Relaxed crystal structures

VI3 (R-3), relaxed in r2SCAN+rVV10:
{"group": "R-3", "cell": {"a": 6.964, "c": 19.969}, "sites": [["V", "6c", 0, 0, 0.1663], ["I", "18f", 0.001, 0.3529, 0.4206]]}

VI3 (P63/mcm), relaxed in r2SCAN+rVV10:
{"group": "P6_3/mcm", "cell": {"a": 7.056, "c": 6.55}, "sites": [["V", "2b", 0, 0, 0], ["I", "6g", 0.3135, 0, 0.25]]}

VI2Br (Cmcm), relaxed in r2SCAN+rVV10:
{"group": "Cmcm", "cell": {"a": 12.307, "b": 6.67, "c": 6.393}, "sites": [["V", "4a", 0, 0, 0], ["Br", "4c", 0, 0.2963, 0.25], ["I", "8g", 0.1547, 0.8259, 0.25]]}

VIBr2 (Cmcm), relaxed in r2SCAN+rVV10:
{"group": "Cmcm", "cell": {"a": 11.33, "b": 6.899, "c": 6.278}, "sites": [["V", "4a", 0, 0, 0], ["I", "4c", 0, 0.3257, 0.25], ["Br", "8g", 0.154, 0.8616, 0.25]]}

VBr4 (P2/m), relaxed in r2SCAN+rVV10:
{"group": "P2/m", "cell": {"a": 6.269, "b": 3.68, "c": 5.966, "beta": 87.04}, "sites": [["V", "1a", 0, 0, 0], ["Br", "2n", 0.1664, 0.5, 0.2279], ["Br", "2m", 0.6955, 0, 0.2505]]}

VIBr2 (C2/c), relaxed in r2SCAN+rVV10:
{"group": "C2/c", "cell": {"a": 11.227, "b": 6.958, "c": 6.256, "beta": 93.63}, "sites": [["V", "4a", 0, 0, 0], ["I", "4e", 0, 0.326, 0.25], ["Br", "8f", 0.1544, 0.8617, 0.2671]]}

VIBr2 (Ama2), relaxed in r2SCAN+rVV10:
{"group": "Ama2", "cell": {"a": 6.265, "b": 6.571, "c": 11.851}, "sites": [["V", "4a", 0, 0, 0], ["I", "4b", 0.25, 0.8259, 0.1616], ["Br", "4b", 0.25, 0.3044, -0.0015], ["Br", "4b", 0.25, 0.8449, 0.8546]]}
